Relaxed surfaces of CsBi3Hf11 (P-3m1)

Miller indices refer to the conventional cell with roughly a = 6.3 Å, c = 22.9 Å. A slab's termination, or an adsorbate's site, needn't be the most stable one. Unless it was free, the lattice is the bulk crystal's, which may come from another functional.

A (0001) slab (6 Bi, 2 Cs and 22 Hf atoms), relaxed in r2SCAN+rVV10:
30
Lattice="6.3224 0 0 -3.1612 5.4754 0 0 0 36.7245" pbc="T T F"
Cs 0 3.65 8.207
Bi 0 0 9.59
Bi 3.161 1.825 9.579
Bi 0 3.65 11.963
Hf 1.613 0.931 12.06
Hf 4.709 0.931 12.06
Hf 3.161 3.612 12.06
Hf 0 1.82 14.588
Hf 3.161 1.825 14.596
Hf -1.585 4.566 14.588
Hf 1.585 4.566 14.588
Hf 1.575 0.909 17.089
Hf 4.748 0.909 17.089
Hf 0 3.65 17.061
Hf 3.161 3.657 17.089
Hf 0 1.818 19.635
Hf -1.586 4.566 19.635
Hf 1.586 4.566 19.635
Hf 3.161 1.825 19.664
Hf 1.576 0.91 22.136
Hf 4.747 0.91 22.136
Hf 0 3.65 22.128
Hf 3.161 3.656 22.136
Hf 0 1.863 24.664
Hf -1.548 4.544 24.664
Hf 1.548 4.544 24.664
Bi 3.161 1.825 24.761
Bi 0 0 27.135
Bi 0 3.65 27.146
Cs 3.161 1.825 28.518

A (10-10) slab (12 Bi, 4 Cs and 44 Hf atoms), relaxed in r2SCAN+rVV10:
60
Lattice="6.3224 0 0 0 22.929 0 0 0 25.5773" pbc="T T F"
Bi 0 17.577 7.918
Cs 0 21.629 8.094
Hf 0 7.748 8.322
Hf 0 12.637 8.292
Hf 3.161 12.644 8.265
Hf 3.161 17.675 8.303
Hf 3.161 7.659 8.381
Bi 0 2.81 8.464
Hf 1.551 15.145 9.055
Hf 4.771 15.145 9.055
Hf 1.579 10.163 9.217
Hf 4.744 10.163 9.217
Hf 1.534 5.266 9.26
Hf 4.789 5.266 9.26
Bi 3.161 2.707 9.657
Bi 3.161 20.121 9.849
Hf 1.501 17.676 10.819
Hf 4.821 17.676 10.819
Hf 1.589 12.677 10.928
Hf 4.734 12.677 10.928
Hf 1.589 7.68 11.109
Hf 4.734 7.68 11.109
Hf 3.161 15.218 11.704
Bi 0 20.169 11.716
Hf 0 15.142 11.78
Hf 0 10.144 11.929
Hf 3.161 10.198 11.898
Bi 0 5.089 12.038
Hf 3.161 5.142 12.022
Cs 0 1.344 12.062
Bi 3.161 17.84 13.539
Cs 3.161 21.585 13.515
Hf 3.161 12.785 13.648
Hf 0 17.787 13.556
Hf 0 12.731 13.679
Hf 3.161 7.787 13.798
Bi 3.161 2.76 13.862
Hf 0 7.711 13.873
Hf 1.572 15.249 14.468
Hf 4.75 15.249 14.468
Hf 1.573 10.252 14.649
Hf 4.75 10.252 14.649
Hf 1.66 5.253 14.758
Hf 4.662 5.253 14.758
Bi 0 2.808 15.728
Bi 0 20.222 15.92
Hf 1.627 17.663 16.317
Hf 4.695 17.663 16.317
Hf 1.583 12.766 16.361
Hf 4.74 12.766 16.361
Hf 1.61 7.784 16.523
Hf 4.712 7.784 16.523
Bi 3.161 20.119 17.114
Hf 0 15.27 17.196
Hf 0 5.254 17.274
Hf 0 10.285 17.312
Hf 3.161 10.292 17.285
Hf 3.161 15.181 17.255
Cs 3.161 1.3 17.483
Bi 3.161 5.352 17.66

A (21-30) slab (30 Bi, 10 Cs and 110 Hf atoms), relaxed in r2SCAN+rVV10 with the first 60 atoms held:
150
Lattice="16.7276 0 0 0 22.929 0 0 0 26.7275" pbc="T T F"
Bi 1.195 2.694 11.639
Hf 1.195 7.694 11.639
Hf 9.563 7.692 11.634
Hf 9.563 12.741 11.635
Hf 1.195 12.766 11.639
Bi 1.195 17.867 11.639
Cs 1.195 21.637 11.639
Hf 9.535 17.767 11.666
Hf 2.952 5.162 11.977
Hf 11.363 5.162 12.018
Hf 2.993 10.188 11.985
Hf 11.349 10.188 11.978
Hf 2.993 15.237 11.985
Hf 11.349 15.237 11.978
Bi 4.779 2.68 12.329
Bi 4.779 20.249 12.329
Hf 14.924 17.767 12.64
Hf 6.565 7.692 12.673
Hf 14.937 7.692 12.68
Hf 6.566 12.741 12.673
Hf 14.937 12.741 12.68
Hf 6.607 17.767 12.681
Cs 8.364 1.292 13.019
Bi 8.364 5.062 13.019
Hf 0.023 5.162 12.992
Hf 8.364 10.163 13.019
Hf 16.724 10.188 13.023
Hf 8.364 15.235 13.019
Hf 16.723 15.237 13.024
Bi 8.364 20.235 13.019
Bi 11.948 2.694 13.709
Hf 3.589 7.692 13.704
Hf 11.948 7.694 13.709
Hf 3.588 12.741 13.704
Hf 11.948 12.766 13.709
Hf 3.561 17.767 13.736
Bi 11.948 17.867 13.709
Cs 11.948 21.637 13.709
Hf 13.705 5.162 14.047
Hf 5.375 10.188 14.048
Hf 5.375 15.237 14.048
Hf 5.388 5.162 14.087
Hf 13.746 10.188 14.055
Hf 13.747 15.237 14.055
Bi 15.533 2.68 14.399
Bi 15.533 20.249 14.399
Hf 0.591 7.692 14.742
Hf 8.963 7.692 14.749
Hf 0.592 12.741 14.742
Hf 8.963 12.741 14.749
Hf 8.95 17.767 14.71
Hf 0.633 17.767 14.75
Cs 2.39 1.292 15.088
Bi 2.39 5.062 15.088
Hf 10.777 5.162 15.061
Hf 2.39 10.163 15.088
Hf 10.75 10.188 15.093
Hf 2.39 15.235 15.088
Hf 10.749 15.237 15.093
Bi 2.39 20.235 15.088
Bi 0.11 19.983 8.28
Hf 1.791 7.719 8.704
Hf 9.974 7.845 8.651
Hf 1.714 12.72 8.657
Hf 10.069 12.786 8.691
Hf 1.818 17.465 8.694
Bi 3.209 20.07 8.687
Cs 3.624 1.369 8.818
Hf 10.255 17.564 8.8
Bi 3.706 5.234 8.857
Hf 12.103 10.155 9.032
Hf 3.756 15.133 9.023
Hf 12.164 15.188 9.037
Hf 11.701 5.523 9.132
Hf 3.705 10.208 9.054
Bi 7.107 17.656 9.422
Bi 7.42 2.759 9.54
Hf 7.146 7.846 9.54
Cs 7.262 21.49 9.459
Hf 15.605 7.78 9.612
Hf 15.545 12.701 9.569
Hf 7.174 12.76 9.624
Hf 15.574 17.491 9.553
Bi 10.535 2.86 9.679
Hf 8.819 5.381 9.833
Hf 0.645 10.239 9.949
Hf 0.729 5.238 9.999
Hf 8.98 10.27 9.953
Hf 0.64 15.151 9.995
Hf 8.907 15.25 10.015
Bi 10.893 20.113 9.956
Hf 4.127 17.766 10.536
Hf 4.181 7.672 10.634
Hf 12.547 12.684 10.633
Hf 12.658 17.679 10.614
Bi 14.428 20.135 10.599
Cs 14.101 1.297 10.712
Hf 4.2 12.717 10.667
Bi 14.34 5.099 10.808
Hf 12.583 7.705 10.772
Hf 6.033 5.133 10.86
Hf 5.922 10.184 10.983
Hf 14.309 10.173 10.987
Hf 5.926 15.249 10.968
Hf 14.312 15.164 10.987
Hf 6 7.765 15.74
Hf 14.39 12.745 15.745
Hf 6.003 12.756 15.74
Hf 14.386 7.68 15.76
Bi 5.972 17.83 15.92
Hf 14.279 17.796 15.868
Hf 7.729 15.224 15.956
Cs 6.211 21.632 16.015
Bi 5.884 2.794 16.128
Hf 7.654 5.25 16.114
Hf 7.765 10.245 16.094
Hf 16.112 10.212 16.06
Hf 16.131 15.257 16.093
Hf 16.185 5.163 16.191
Hf 11.405 7.679 16.713
Hf 2.944 7.778 16.733
Hf 2.855 17.691 16.728
Bi 9.419 2.816 16.772
Hf 2.94 12.69 16.778
Hf 11.332 12.659 16.774
Hf 11.493 17.548 16.895
Bi 9.777 20.069 17.049
Hf 13.138 10.169 17.103
Hf 4.708 15.149 17.115
Hf 4.738 5.438 17.175
Hf 4.767 10.228 17.159
Hf 13.166 15.083 17.187
Bi 12.892 20.17 17.188
Cs 13.05 1.439 17.269
Bi 13.205 5.273 17.306
Hf 8.611 17.406 17.595
Hf 8.148 7.741 17.691
Hf 16.556 7.796 17.704
Hf 16.607 12.721 17.673
Hf 8.209 12.774 17.695
Hf 10.057 5.365 17.927
Bi 16.606 17.695 17.871
Cs 16.689 21.56 17.91
Bi 0.375 2.859 18.04
Hf 1.767 5.464 18.034
Hf 10.243 10.143 18.037
Hf 1.793 15.21 18.024
Hf 1.87 10.209 18.07
Hf 10.338 15.084 18.077
Bi 3.475 2.946 18.448

A (21-30) slab (30 Bi, 10 Cs and 110 Hf atoms), relaxed in r2SCAN+rVV10 with the first 58 atoms held:
150
Lattice="16.7276 0 0 0 22.929 0 0 0 26.0473" pbc="T T F"
Hf 4.184 7.692 11.305
Hf 12.539 7.692 11.298
Hf 4.184 12.741 11.305
Hf 12.54 12.741 11.298
Hf 4.17 17.767 11.265
Hf 12.581 17.767 11.306
Cs 14.338 1.292 11.644
Bi 14.338 5.062 11.644
Hf 5.998 5.162 11.617
Hf 5.97 10.188 11.649
Hf 14.338 10.163 11.644
Hf 5.97 15.237 11.649
Hf 14.338 15.235 11.644
Bi 14.338 20.235 11.644
Bi 1.195 2.694 12.334
Hf 1.195 7.694 12.334
Hf 9.563 7.692 12.329
Hf 9.563 12.741 12.329
Hf 1.195 12.766 12.334
Bi 1.195 17.867 12.334
Cs 1.195 21.637 12.334
Hf 9.535 17.767 12.361
Hf 2.952 5.162 12.672
Hf 11.363 5.162 12.713
Hf 2.993 10.188 12.68
Hf 11.349 10.188 12.673
Hf 2.993 15.237 12.68
Hf 11.349 15.237 12.673
Bi 4.779 2.68 13.024
Bi 4.779 20.249 13.024
Hf 14.924 17.767 13.335
Hf 6.565 7.692 13.367
Hf 14.937 7.692 13.375
Hf 6.566 12.741 13.367
Hf 14.937 12.741 13.374
Hf 6.607 17.767 13.375
Cs 8.364 1.292 13.714
Bi 8.364 5.062 13.714
Hf 0.023 5.162 13.686
Hf 8.364 10.163 13.714
Hf 16.724 10.188 13.718
Hf 8.364 15.235 13.714
Hf 16.723 15.237 13.718
Bi 8.364 20.235 13.714
Bi 11.948 2.694 14.403
Hf 3.589 7.692 14.399
Hf 11.948 7.694 14.403
Hf 3.588 12.741 14.399
Hf 11.948 12.766 14.403
Hf 3.561 17.767 14.43
Bi 11.948 17.867 14.403
Cs 11.948 21.637 14.403
Hf 13.705 5.162 14.741
Hf 5.375 10.188 14.743
Hf 13.746 10.188 14.749
Hf 5.375 15.237 14.742
Hf 13.747 15.237 14.749
Hf 5.388 5.162 14.782
Cs 13.429 21.666 8.119
Bi 13.074 17.737 8.161
Bi 13.261 2.864 8.276
Hf 13.007 7.846 8.313
Hf 4.685 12.628 8.317
Hf 4.785 7.774 8.353
Hf 13.076 12.755 8.357
Hf 4.74 17.471 8.357
Bi 16.352 2.881 8.65
Hf 6.605 5.421 8.706
Hf 14.897 5.444 8.687
Hf 15.107 10.159 8.691
Hf 6.744 10.316 8.682
Hf 6.657 15.162 8.683
Hf 15.006 15.159 8.682
Bi 0.285 19.998 8.757
Hf 10.138 7.724 9.24
Hf 1.784 12.706 9.244
Bi 3.414 20.055 9.23
Hf 1.703 7.768 9.306
Hf 10.161 12.804 9.255
Hf 1.802 17.502 9.277
Cs 3.327 1.398 9.354
Hf 10.292 17.791 9.372
Bi 3.559 5.203 9.456
Hf 12.02 5.325 9.52
Hf 3.61 10.163 9.641
Hf 11.984 10.266 9.608
Hf 3.621 15.106 9.564
Hf 12.047 15.238 9.586
Bi 7.214 2.832 9.951
Bi 7.191 17.848 10.145
Hf 15.486 17.774 10.208
Cs 7.14 21.678 10.224
Hf 7.212 7.792 10.272
Hf 15.545 12.692 10.31
Hf 7.197 12.78 10.348
Hf 15.582 7.714 10.381
Bi 10.768 2.762 10.559
Hf 0.584 5.122 10.572
Hf 8.932 5.244 10.598
Hf 0.558 10.214 10.645
Hf 8.95 10.265 10.626
Hf 0.505 15.211 10.669
Hf 8.946 15.276 10.675
Bi 10.732 20.238 10.879
Bi 15.555 2.691 15.168
Hf 0.613 7.653 15.373
Hf 9.054 7.718 15.378
Hf 0.609 12.664 15.421
Hf 9 12.715 15.402
Hf 0.627 17.685 15.45
Hf 8.975 17.807 15.475
Bi 15.519 20.167 15.489
Hf 2.362 10.149 15.699
Hf 10.742 10.237 15.737
Hf 10.704 15.215 15.667
Cs 2.419 1.251 15.823
Hf 10.8 5.155 15.84
Hf 2.347 15.137 15.775
Bi 2.368 5.081 15.902
Bi 2.345 20.097 16.096
Hf 14.302 12.663 16.439
Hf 5.949 12.766 16.406
Hf 14.239 7.691 16.462
Hf 5.938 7.823 16.483
Hf 14.266 17.604 16.527
Bi 6 17.726 16.591
Hf 15.994 5.138 16.675
Hf 7.856 15.161 16.741
Cs 6.231 21.531 16.693
Bi 6.145 2.874 16.818
Hf 7.757 5.427 16.77
Hf 16.126 10.125 16.792
Hf 7.775 10.223 16.803
Hf 16.148 15.205 16.807
Bi 9.273 2.931 17.29
Hf 2.954 17.508 17.342
Hf 2.902 7.767 17.364
Hf 11.281 7.77 17.366
Hf 2.815 12.613 17.365
Hf 11.179 12.77 17.356
Hf 11.389 17.485 17.36
Bi 9.934 20.048 17.397
Hf 4.818 5.458 17.691
Hf 13.211 10.174 17.69
Hf 4.874 10.301 17.73
Hf 13.28 15.083 17.734
Hf 4.774 15.155 17.695
Bi 13.026 20.065 17.771
Cs 12.857 1.263 17.928
Bi 13.212 5.192 17.886

A (11-20) slab (24 Bi, 8 Cs and 88 Hf atoms), relaxed in r2SCAN+rVV10 with the first 60 atoms held:
120
Lattice="10.9508 0 0 0 22.929 0 0 0 27.4753" pbc="T T F"
Hf 0.93 5.162 11.351
Hf 6.406 5.162 11.413
Hf 4.566 7.692 11.377
Hf 10.041 7.692 11.388
Hf 0.91 10.188 11.387
Hf 6.385 10.188 11.377
Hf 4.566 12.741 11.377
Hf 10.041 12.741 11.387
Hf 0.909 15.237 11.388
Hf 6.385 15.237 11.377
Hf 4.545 17.767 11.413
Hf 10.02 17.767 11.351
Cs 3.65 1.292 12.963
Bi 0 2.68 12.963
Bi 7.301 2.694 12.963
Bi 3.65 5.062 12.963
Hf 9.09 5.162 12.963
Hf 1.819 7.692 12.963
Hf 7.301 7.694 12.963
Hf 3.65 10.163 12.963
Hf 9.132 10.188 12.963
Hf 1.819 12.741 12.963
Hf 7.301 12.766 12.963
Hf 3.65 15.235 12.963
Hf 9.132 15.237 12.963
Hf 1.861 17.767 12.963
Bi 7.301 17.867 12.963
Bi 0 20.249 12.963
Bi 3.65 20.235 12.963
Cs 7.301 21.637 12.963
Hf 6.406 5.162 14.512
Hf 4.566 7.692 14.549
Hf 10.041 7.692 14.538
Hf 0.91 10.188 14.538
Hf 6.385 10.188 14.549
Hf 4.566 12.741 14.549
Hf 10.041 12.741 14.538
Hf 0.909 15.237 14.538
Hf 6.385 15.237 14.549
Hf 4.545 17.767 14.512
Hf 0.93 5.162 14.574
Hf 10.02 17.767 14.574
Cs 9.126 1.292 16.124
Bi 1.825 2.694 16.124
Bi 5.475 2.68 16.124
Bi 9.126 5.062 16.124
Hf 3.614 5.162 16.124
Hf 1.825 7.694 16.124
Hf 7.294 7.692 16.124
Hf 3.656 10.188 16.124
Hf 9.126 10.163 16.124
Hf 7.295 12.741 16.124
Hf 1.825 12.766 16.124
Hf 3.657 15.237 16.124
Hf 9.126 15.235 16.124
Hf 7.336 17.767 16.124
Bi 1.825 17.867 16.124
Bi 5.475 20.249 16.124
Bi 9.126 20.235 16.124
Cs 1.825 21.637 16.124
Hf 0.986 5.554 8.312
Hf 4.282 7.8 8.305
Hf 9.929 7.789 8.34
Hf 6.549 10.167 8.328
Hf 1.084 10.299 8.312
Hf 9.867 12.63 8.312
Hf 4.402 12.762 8.328
Hf 1.022 15.14 8.34
Hf 6.669 15.129 8.305
Hf 9.965 17.375 8.312
Hf 6.204 5.482 8.454
Hf 4.747 17.447 8.454
Bi 1.769 2.896 9.431
Bi 5.357 2.879 9.414
Bi 5.594 20.05 9.414
Bi 9.182 20.033 9.431
Cs 8.944 1.287 9.668
Bi 9.12 5.11 9.682
Bi 1.831 17.819 9.682
Cs 2.007 21.642 9.668
Hf 3.523 5.319 9.791
Hf 3.642 10.27 9.828
Hf 7.309 12.659 9.828
Hf 7.428 17.61 9.791
Hf 7.337 7.701 9.949
Hf 1.824 7.835 9.865
Hf 9.101 10.169 9.854
Hf 1.85 12.76 9.854
Hf 9.127 15.094 9.865
Hf 3.614 15.228 9.949
Hf 10.114 7.738 17.629
Hf 0.837 15.191 17.629
Hf 0.938 5.197 17.727
Hf 4.567 7.712 17.674
Hf 0.881 10.232 17.666
Hf 6.356 10.204 17.656
Hf 4.595 12.725 17.656
Hf 10.07 12.697 17.666
Hf 6.383 15.217 17.674
Hf 10.013 17.732 17.727
Hf 6.437 5.164 17.809
Hf 4.514 17.765 17.809
Hf 9.153 5.448 19.144
Hf 3.779 10.219 19.134
Hf 7.172 12.71 19.134
Hf 1.798 17.481 19.144
Hf 1.763 7.768 19.155
Hf 7.144 7.785 19.168
Hf 9.293 10.175 19.174
Hf 1.658 12.754 19.174
Hf 3.807 15.144 19.168
Hf 9.188 15.161 19.155
Bi 10.749 2.837 19.285
Bi 3.767 5.291 19.337
Bi 7.184 17.638 19.337
Bi 0.201 20.092 19.285
Cs 3.51 1.424 19.436
Cs 7.441 21.505 19.436
Bi 7.723 2.893 19.511
Bi 3.227 20.036 19.511

A (11-21) slab (24 Bi, 8 Cs and 88 Hf atoms), relaxed in r2SCAN+rVV10 with the first 46 atoms held:
120
Lattice="10.9508 0 0 5.4754 23.1459 0 0 0 28.9066" pbc="T T F"
Hf 6.385 9.446 12.193
Hf 11.86 9.444 12.203
Cs 12.776 21.002 12.196
Cs 3.65 0.417 12.549
Hf 4.566 11.974 12.542
Hf 10.041 11.973 12.552
Bi 7.301 1.805 12.74
Bi 10.951 1.791 12.738
Hf 6.385 14.447 12.882
Hf 11.86 14.446 12.893
Bi 3.65 4.151 13.064
Hf 9.09 4.25 13.077
Hf 10.02 16.958 13.202
Hf 4.545 16.949 13.264
Hf 1.819 6.756 13.423
Hf 7.301 6.758 13.423
Hf 3.65 9.204 13.76
Hf 9.132 9.229 13.764
Hf 7.301 11.783 14.116
Hf 12.77 11.758 14.112
Hf 3.65 14.229 14.453
Hf 9.132 14.231 14.453
Hf 6.406 4.038 14.612
Hf 11.881 4.03 14.674
Hf 12.812 16.737 14.799
Bi 7.301 16.836 14.813
Hf 4.566 6.54 14.994
Hf 10.041 6.541 14.983
Bi 10.951 19.196 15.138
Bi 14.601 19.182 15.136
Hf 6.385 9.013 15.335
Hf 11.86 9.014 15.325
Cs 7.301 20.571 15.327
Hf 4.566 11.541 15.683
Hf 10.041 11.543 15.673
Cs 14.601 23.131 15.68
Bi 1.825 1.373 15.872
Bi 5.475 1.359 15.87
Hf 6.385 14.014 16.025
Hf 11.86 14.016 16.014
Bi 9.126 3.72 16.195
Hf 3.614 3.818 16.209
Hf 4.545 16.526 16.334
Hf 10.02 16.517 16.396
Hf 1.825 6.326 16.555
Hf 7.294 6.325 16.555
Hf 3.801 14.944 8.322
Hf 11.939 5.248 8.524
Bi 11.626 19.732 8.559
Cs 7.782 20.824 8.568
Hf 6.17 5.2 8.666
Bi 7.884 16.638 8.731
Hf 4.237 7.498 8.808
Hf 13.078 17.227 8.789
Hf 9.936 7.445 8.858
Bi 14.782 19.828 9.041
Bi 5.333 2.472 9.229
Hf 6.555 9.817 9.189
Hf 12.031 9.981 9.185
Cs 8.986 0.804 9.318
Bi 1.796 2.457 9.287
Hf 4.317 12.184 9.466
Hf 9.809 12.263 9.499
Hf 6.291 14.383 9.627
Bi 9.105 4.613 9.787
Hf 11.943 14.696 9.756
Hf 3.508 4.828 9.966
Hf 4.816 17.194 10.04
Hf 10.354 17.429 10.129
Hf 7.361 7.16 10.444
Hf 1.798 7.301 10.378
Hf 9.121 9.62 10.688
Hf 3.606 9.674 10.712
Hf 7.341 12.078 11.068
Hf 12.771 12.193 11.064
Hf 9.098 14.69 11.152
Hf 3.666 14.642 11.259
Hf 6.43 4.426 11.531
Hf 11.848 4.459 11.489
Hf 7.391 17.145 11.714
Bi 12.879 17.209 11.748
Hf 4.619 6.961 11.807
Bi 5.552 19.613 11.804
Hf 10.035 6.9 11.857
Bi 9.198 19.557 11.983
Hf 9.091 8.777 16.867
Hf 3.673 8.855 16.88
Hf 7.249 11.317 17.234
Hf 12.797 11.352 17.257
Hf 3.671 13.839 17.488
Hf 9.127 13.72 17.599
Hf 0.92 3.61 17.786
Hf 6.435 3.612 17.87
Hf 7.344 16.245 17.897
Hf 10.09 6.146 18.02
Bi 12.779 16.375 18.041
Hf 4.55 6.164 18.088
Hf 6.334 8.633 18.414
Hf 11.828 8.567 18.378
Bi 5.503 18.659 18.449
Bi 9.128 18.621 18.501
Cs 12.877 20.182 18.541
Hf 10.102 11.013 18.728
Hf 4.58 11.166 18.865
Bi 10.722 1.078 19.025
Cs 9.011 22.855 19.024
Hf 11.826 13.509 19.075
Hf 9.146 3.703 19.245
Hf 6.556 13.62 19.163
Bi 7.7 1.147 19.292
Hf 4.598 16.047 19.294
Bi 3.766 3.547 19.423
Hf 9.981 15.947 19.359
Hf 1.711 5.928 19.57
Hf 7.129 6.014 19.578
Hf 3.734 8.466 19.847
Hf 9.303 8.338 19.896
Hf 12.601 10.727 20.213
Hf 7.261 10.861 20.205
Hf 9.329 13.165 20.534

A (20-21) slab (24 Bi, 8 Cs and 88 Hf atoms), relaxed in r2SCAN+rVV10 with the first 50 atoms held:
120
Lattice="6.3224 0 0 3.1612 46.1837 0 0 0 27.521" pbc="T T F"
Cs 6.322 0.418 11.648
Bi 6.322 4.161 12.095
Hf 3.161 4.255 12.143
Hf 1.586 11.894 12.097
Hf 4.737 11.894 12.097
Bi 3.161 19.457 12.084
Hf 4.773 27.354 12.089
Hf 7.872 27.354 12.089
Hf 3.161 34.985 12.105
Hf 6.322 35.011 12.103
Hf 6.322 9.226 12.7
Hf 3.161 9.252 12.697
Hf 1.55 16.883 12.713
Hf 4.773 16.883 12.713
Bi 3.161 24.779 12.719
Hf 4.737 32.342 12.706
Hf 7.908 32.342 12.706
Hf 3.161 39.981 12.66
Bi 6.322 40.075 12.707
Cs 6.322 43.819 13.154
Hf 3.161 14.265 13.295
Hf 6.322 14.262 13.301
Hf 4.736 37.355 13.305
Hf 7.909 37.355 13.305
Bi 3.161 1.593 13.627
Bi 6.322 19.227 13.894
Hf 3.161 6.557 14.22
Hf 6.322 6.555 14.226
Hf 4.736 29.648 14.216
Hf 7.909 29.648 14.216
Cs 6.322 23.185 14.367
Hf 1.612 3.937 14.808
Hf 4.711 3.937 14.808
Hf 3.161 11.594 14.821
Hf 6.322 11.568 14.824
Bi 6.322 26.928 14.814
Hf 4.737 34.661 14.815
Hf 7.908 34.661 14.815
Bi 3.161 42.224 14.802
Hf 3.161 27.023 14.861
Bi 6.322 1.363 15.437
Hf 1.575 8.926 15.424
Hf 4.747 8.926 15.424
Hf 6.322 16.564 15.378
Bi 3.161 16.659 15.426
Hf 3.161 32.019 15.416
Hf 6.322 31.993 15.418
Hf 4.773 39.65 15.432
Hf 7.872 39.65 15.432
Cs 3.161 20.402 15.873
Bi 6.322 2.465 8.298
Hf 3.161 7.297 8.838
Hf 6.322 7.38 8.804
Hf 4.864 30.399 8.913
Hf 7.781 30.399 8.913
Cs 3.161 24.063 8.966
Bi 3.161 27.72 9.145
Hf 1.542 4.792 9.388
Hf 4.78 4.792 9.388
Hf 4.629 35.258 9.385
Hf 8.016 35.258 9.385
Bi 6.322 42.597 9.433
Bi 3.161 2.208 9.451
Hf 3.161 12.253 9.472
Hf 6.322 12.251 9.505
Hf 6.322 27.734 9.502
Bi 6.322 17.15 9.798
Hf 1.582 9.648 10.041
Hf 4.74 9.648 10.041
Hf 3.161 32.646 10.049
Hf 6.322 32.795 10.022
Hf 4.792 40.078 10.077
Hf 7.853 40.078 10.077
Hf 3.161 17.254 10.18
Hf 1.568 14.624 10.625
Hf 4.755 14.624 10.625
Cs 6.322 20.943 10.552
Hf 3.161 37.601 10.601
Hf 6.322 37.562 10.653
Bi 3.161 42.584 10.731
Bi 6.322 25.066 10.821
Hf 3.161 29.932 11.403
Hf 1.588 6.897 11.537
Hf 4.734 6.897 11.537
Hf 6.322 30.036 11.475
Hf 1.573 13.923 15.984
Hf 4.749 13.923 15.984
Hf 6.322 36.967 16.046
Hf 3.161 37.072 16.118
Bi 6.322 41.937 16.7
Bi 3.161 24.42 16.79
Hf 1.594 6.195 16.896
Hf 4.729 6.195 16.896
Hf 3.161 29.402 16.92
Hf 6.322 29.442 16.868
Cs 6.322 46.061 16.969
Hf 6.322 3.566 17.341
Hf 4.792 26.925 17.444
Hf 7.853 26.925 17.444
Hf 1.579 11.171 17.48
Hf 4.743 11.171 17.48
Hf 6.322 34.208 17.499
Hf 3.161 34.357 17.472
Bi 3.161 3.67 17.723
Hf 3.161 8.569 18.016
Hf 6.322 8.567 18.049
Hf 6.322 39.27 18.019
Hf 1.619 16.027 18.133
Hf 4.704 16.027 18.133
Bi 6.322 18.611 18.07
Bi 6.322 24.407 18.088
Hf 4.629 31.746 18.136
Hf 8.016 31.746 18.136
Bi 3.161 39.283 18.376
Hf 4.864 36.604 18.608
Hf 7.781 36.604 18.608
Cs 3.161 42.941 18.555
Hf 3.161 13.439 18.717
Hf 6.322 13.523 18.683
Bi 3.161 18.355 19.223

A (11-21) slab (24 Bi, 8 Cs and 88 Hf atoms), relaxed in r2SCAN+rVV10 with the first 48 atoms held:
120
Lattice="10.9508 0 0 5.4754 23.1459 0 0 0 28.5578" pbc="T T F"
Hf 7.336 17.169 12.008
Bi 12.776 17.267 12.022
Hf 4.566 6.973 12.192
Hf 10.041 6.972 12.203
Bi 5.475 19.628 12.347
Bi 9.126 19.614 12.345
Hf 6.385 9.446 12.534
Hf 11.86 9.444 12.544
Cs 12.776 21.002 12.537
Cs 3.65 0.417 12.89
Hf 4.566 11.974 12.882
Hf 10.041 11.973 12.893
Bi 7.301 1.805 13.081
Bi 10.951 1.791 13.079
Hf 6.385 14.447 13.223
Hf 11.86 14.446 13.234
Bi 3.65 4.151 13.405
Hf 9.09 4.25 13.418
Hf 10.02 16.958 13.543
Hf 4.545 16.949 13.605
Hf 1.819 6.756 13.764
Hf 7.301 6.758 13.764
Hf 3.65 9.204 14.101
Hf 9.132 9.229 14.105
Hf 7.301 11.783 14.457
Hf 12.77 11.758 14.453
Hf 3.65 14.229 14.794
Hf 9.132 14.231 14.794
Hf 6.406 4.038 14.953
Hf 11.881 4.03 15.015
Hf 12.812 16.737 15.14
Bi 7.301 16.836 15.153
Hf 4.566 6.54 15.335
Hf 10.041 6.541 15.324
Bi 10.951 19.196 15.479
Bi 14.601 19.182 15.477
Hf 6.385 9.013 15.676
Hf 11.86 9.014 15.665
Cs 7.301 20.571 15.668
Hf 4.566 11.541 16.024
Hf 10.041 11.543 16.014
Cs 14.601 23.131 16.021
Bi 1.825 1.373 16.213
Bi 5.475 1.359 16.211
Hf 6.385 14.014 16.365
Hf 11.86 14.016 16.354
Bi 9.126 3.72 16.536
Hf 3.614 3.818 16.55
Hf 7.27 12.719 8.41
Hf 12.732 12.784 8.376
Hf 3.837 14.987 8.632
Hf 9.182 14.96 8.679
Bi 7.144 17.464 8.792
Hf 11.926 5.298 8.871
Bi 14.092 19.845 8.859
Hf 6.178 5.217 9.005
Hf 12.7 17.275 8.988
Hf 4.227 7.495 9.166
Hf 9.866 7.477 9.19
Bi 11.078 19.879 9.21
Cs 7.355 21.311 9.228
Hf 6.581 9.76 9.444
Hf 12.049 9.869 9.442
Cs 8.883 0.859 9.624
Bi 1.735 2.499 9.626
Bi 5.335 2.495 9.576
Hf 4.655 12.331 9.722
Hf 10.129 12.286 9.695
Bi 9.112 4.644 10.16
Hf 11.731 14.833 10.223
Hf 6.351 14.872 10.178
Hf 3.502 4.832 10.316
Hf 4.488 17.441 10.317
Hf 9.951 17.321 10.41
Hf 7.344 7.167 10.81
Hf 1.824 7.304 10.752
Hf 3.67 9.739 11.005
Hf 9.13 9.662 11.014
Hf 7.268 12.115 11.284
Hf 12.776 12.209 11.307
Hf 9.102 14.569 11.631
Hf 3.634 14.7 11.571
Hf 11.842 4.482 11.842
Hf 6.417 4.437 11.877
Hf 4.534 16.55 16.681
Hf 10.06 16.505 16.716
Hf 1.849 6.418 16.927
Hf 7.317 6.287 16.986
Hf 9.126 8.778 17.25
Hf 3.682 8.872 17.273
Hf 12.772 11.325 17.543
Hf 7.281 11.248 17.553
Hf 3.607 13.82 17.748
Hf 9.127 13.684 17.805
Hf 1 3.667 18.148
Hf 6.463 3.546 18.241
Hf 7.448 16.155 18.241
Hf 10.17 6.155 18.334
Hf 4.6 6.115 18.38
Bi 12.79 16.343 18.398
Hf 6.296 8.656 18.836
Hf 11.773 8.701 18.863
Bi 9.215 18.488 18.932
Cs 13.019 20.128 18.933
Bi 5.616 18.492 18.982
Hf 9.853 11.119 19.116
Hf 4.37 11.227 19.114
Bi 10.824 1.108 19.348
Cs 9.071 22.822 19.329
Hf 6.724 13.493 19.392
Hf 12.036 13.51 19.368
Hf 9.202 3.712 19.57
Hf 4.773 15.77 19.553
Bi 7.81 1.142 19.699
Hf 9.976 15.689 19.686
Bi 3.807 3.523 19.766
Hf 1.769 6.027 19.879
Hf 7.113 6 19.926
Hf 3.68 8.268 20.148
Hf 9.17 8.203 20.182
